Relaxed point defects in NiMgGeO4 (Imma)

Each is one defect in a periodic cell, named by the atoms that it adds and removes. Nearby atoms may have rearranged, and its site needn't be the most stable one. Unless it was free, the lattice is the bulk crystal's, which may come from another functional.

One Ni vacancy (Ge16Mg16Ni15O64, net moment 2.2 μB), relaxed in r2SCAN+U:
111
Lattice="0 -11.6152 0 5.8514 -5.8076 -8.2357 0 11.6152 16.4714" pbc="T T T"
Mg 4.393 -13.063 -6.163
O 4.396 -13.057 -4.098
Ni 2.923 -11.614 -4.113
O 4.397 -10.158 -4.132
Ni 2.926 -8.711 -4.118
O 4.379 -7.265 -4.106
Ni 2.928 -5.809 -4.123
O 4.377 -4.336 -4.109
Ni 2.926 -2.904 -4.118
O 2.947 -11.628 -2.056
Mg 4.382 -10.164 -2.053
O 2.916 -8.732 -2.065
Mg 4.385 -4.363 -2.056
O 2.937 -2.937 -2.079
Mg 1.433 -10.254 -1.975
O 2.914 -5.813 -2.049
Ge 2.911 -7.282 -1.054
Ge 2.928 -1.482 -1.054
O 4.4 -10.156 0.019
O 1.528 -10.059 0.023
Ni 0 -8.776 0.041
O 1.435 -7.262 -0.011
O 4.368 -7.262 -0.013
Ni 0 -5.808 0
O 1.435 -4.353 0.011
O 4.368 -4.353 0.013
O 1.528 -1.557 -0.023
O 4.4 -1.459 -0.019
Ge 2.928 -10.133 1.054
Ge 2.911 -4.333 1.054
O 2.914 -5.803 2.049
O 0 -2.875 2.047
Mg 1.433 -1.361 1.975
O 0 -8.684 2.097
O 2.937 -8.678 2.079
Mg 1.459 -7.255 2.073
Mg 4.385 -7.252 2.056
O 0 -5.803 2.063
O 2.916 -2.884 2.065
Mg 4.382 -1.451 2.053
O 2.947 0.013 2.056
O 0 -0.003 2.184
Ge 0 -4.326 3.053
Ge 0 1.452 3.084
O 4.377 -7.279 4.109
O 1.455 -7.25 4.137
Ni 2.928 -5.806 4.123
O 1.454 -4.351 4.103
O 4.379 -4.35 4.106
Ni 2.926 -2.904 4.118
O 1.473 -1.457 4.129
O 4.397 -1.457 4.132
Ni 2.923 -0.002 4.113
O 4.396 1.442 4.098
O 1.474 1.472 4.127
Ni 2.926 2.904 4.118
Ge 0 -1.452 5.148
Ge 0 -7.254 5.178
O 0 -5.792 6.175
O 2.905 -5.821 6.18
Mg 1.47 -4.356 6.183
O 0 -2.906 6.168
O 2.936 -2.924 6.17
O 0 0.005 6.171
O 2.937 -0.005 6.187
Mg 1.467 1.444 6.179
Mg 4.393 1.448 6.163
O 0 2.895 6.176
O 2.914 2.871 6.156
Mg 4.419 -4.447 6.261
Ge 2.94 -1.475 7.181
Ge 2.923 4.325 7.182
Ni 0 -2.901 8.233
O 1.483 -1.454 8.223
O 4.417 -1.454 8.225
Ni 0 0 8.236
O 1.483 1.454 8.248
O 4.417 1.454 8.247
Ni 0 2.901 8.238
O 1.451 4.349 8.217
O 4.324 4.251 8.212
Ni 0 5.808 8.236
O 1.451 -4.349 8.254
O 4.324 -4.251 8.259
Ge 2.923 -4.325 9.29
Ge 2.94 1.475 9.29
Mg 4.419 4.447 10.21
O 0 -2.895 10.295
O 2.914 -2.871 10.315
Mg 1.467 -1.444 10.292
O 0 -0.005 10.301
O 2.937 0.005 10.284
O 0 2.906 10.304
O 2.936 2.924 10.301
Mg 1.47 4.356 10.289
O 0 5.792 10.296
O 2.905 5.821 10.292
Ge 0 1.452 11.323
Ge 0 7.254 11.294
O 1.474 -1.472 12.345
O 1.473 1.457 12.342
O 1.455 7.25 12.334
O 1.454 4.351 12.368
Ge 0 -1.452 13.387
Ge 0 4.326 13.419
O 0 0.003 14.288
O 0 2.875 14.424
O 0 5.803 14.408
Mg 1.459 7.255 14.399
O 0 8.684 14.374
Ni 0 8.776 16.43
